Relaxed crystal structures

Zn4Se3S (P-43m), relaxed in r2SCANh:
{"group": "P-43m", "cell": {"a": 5.597}, "sites": [["Zn", "4e", 0.2436, 0.2436, 0.2436], ["Se", "3c", 0, 0.5, 0.5], ["S", "1a", 0, 0, 0]]}

Zn2P2S (I-4m2), relaxed in r2SCANh:
{"group": "I-4m2", "cell": {"a": 7.694, "c": 13.891}, "sites": [["Zn", "8i", 0.2227, 0, 0.1765], ["Zn", "8i", 0.2719, 0, 0.6318], ["P", "16j", 0.1474, 0.229, 0.0701], ["S", "4e", 0, 0, 0.2946], ["S", "2c", 0, 0.5, 0.25], ["S", "2d", 0, 0.5, 0.75]]}

Zn3P4S (Pna21), relaxed in r2SCANh:
{"group": "Pna2_1", "cell": {"a": 9.089, "b": 14.087, "c": 4.993}, "sites": [["Zn", "4a", 0.0901, 0.8995, 0.25], ["Zn", "4a", 0.1864, 0.192, 0.2822], ["Zn", "4a", 0.8498, 0.4548, 0.7271], ["P", "4a", 0.1786, 0.3131, 0.6069], ["P", "4a", 0.0412, 0.2376, 0.9161], ["P", "4a", 0.9056, 0.3461, 0.0828], ["P", "4a", 0.0337, 0.412, 0.4055], ["S", "4a", 0.1236, 0.0447, 0.4955]]}

ZnP2 (Pna21), relaxed in r2SCANh:
{"group": "Pna2_1", "cell": {"a": 9.246, "b": 5.108, "c": 4.997}, "sites": [["Zn", "4a", 0.1485, 0.097, 0.261], ["P", "4a", 0.1312, 0.4313, 0.597], ["P", "4a", 0.9964, 0.259, 0.9166]]}

Zn2TeS (I-42d), relaxed in r2SCANh:
{"group": "I-42d", "cell": {"a": 5.751, "c": 11.463}, "sites": [["Te", "4a", 0, 0, 0], ["S", "4b", 0, 0, 0.5], ["Zn", "8d", 0.2901, 0.25, 0.125]]}

Zn2TeS (Pna21), relaxed in r2SCANh:
{"group": "Pna2_1", "cell": {"a": 7.022, "b": 8.105, "c": 6.67}, "sites": [["S", "4a", 0.0746, 0.1267, 0], ["Te", "4a", 0.4116, 0.1229, 0.5005], ["Zn", "4a", 0.3945, 0.1432, 0.895], ["Zn", "4a", 0.0654, 0.1067, 0.3525]]}

Zn4Te3S (Pmn21), relaxed in r2SCANh:
{"group": "Pmn2_1", "cell": {"a": 8.371, "b": 7.24, "c": 6.884}, "sites": [["S", "2a", 0, 0.8291, 0], ["Te", "2a", 0, 0.1587, 0.5003], ["Te", "4b", 0.2484, 0.3297, 0.0009], ["Zn", "2a", 0, 0.8264, 0.3423], ["Zn", "2a", 0, 0.1349, 0.8842], ["Zn", "4b", 0.2688, 0.3228, 0.3845]]}

Zn3Te2S (Cmc21), relaxed in r2SCANh:
{"group": "Cmc2_1", "cell": {"a": 12.444, "b": 7.156, "c": 6.805}, "sites": [["S", "4a", 0, 0.1555, 0.5], ["Te", "8b", 0.1627, 0.3299, 1.0015], ["Zn", "8b", 0.1524, 0.317, 0.3886], ["Zn", "4a", 0, 0.1416, 0.8484]]}

ZnSnS2 (P63mc), relaxed in r2SCANh:
{"group": "P6_3mc", "cell": {"a": 3.867, "c": 14.341}, "sites": [["Zn", "2a", 0, 0, 0], ["S", "2a", 0, 0, 0.1693], ["Sn", "2b", "1/3", "2/3", 0.2702], ["S", "2b", "1/3", "2/3", 0.9521]]}

Zn4Te3S (Pmc21), relaxed in r2SCANh:
{"group": "Pmc2_1", "cell": {"a": 8.405, "b": 7.218, "c": 6.874}, "sites": [["S", "2a", 0, 0.1563, 0.5], ["Te", "4c", 0.2361, 0.3305, 0.0031], ["Te", "2b", 0.5, 0.1708, 0.5046], ["Zn", "2a", 0, 0.1389, 0.8473], ["Zn", "4c", 0.2266, 0.3198, 0.3875], ["Zn", "2b", 0.5, 0.1747, 0.8859]]}

Zn3Te2S (Cc), relaxed in r2SCANh:
{"group": "Cc", "cell": {"a": 7.189, "b": 12.454, "c": 7.175, "beta": 109.33}, "sites": [["S", "4a", 0, 0.0775, 0], ["Te", "4a", 0.0012, 0.4143, 0.0013], ["Te", "4a", 0, 0.7543, 0.0012], ["Zn", "4a", 0.347, 0.0831, 0.1137], ["Zn", "4a", 0.3925, 0.4297, 0.1464], ["Zn", "4a", 0.3847, 0.7324, 0.1149]]}

Zn3Te2S (P21), relaxed in r2SCANh:
{"group": "P2_1", "cell": {"a": 10.953, "b": 6.809, "c": 8.287, "beta": 100.87}, "sites": [["S", "2a", 0.0435, -0.0016, 0.134], ["Te", "2a", 0.0554, -0.0019, 0.6393], ["S", "2a", 0.2727, 0.5, 0.6966], ["Te", "2a", 0.2696, 0.5017, 0.1904], ["Te", "2a", 0.3838, 0.0018, 0.974], ["Te", "2a", 0.3887, 0.0007, 0.4696], ["Zn", "2a", 0.0457, 0.3484, 0.1205], ["Zn", "2a", 0.064, 0.3887, 0.6578], ["Zn", "2a", 0.2804, 0.8443, 0.6935], ["Zn", "2a", 0.2504, 0.8881, 0.1905], ["Zn", "2a", 0.3827, 0.387, 0.9507], ["Zn", "2a", 0.3759, 0.3852, 0.4901]]}
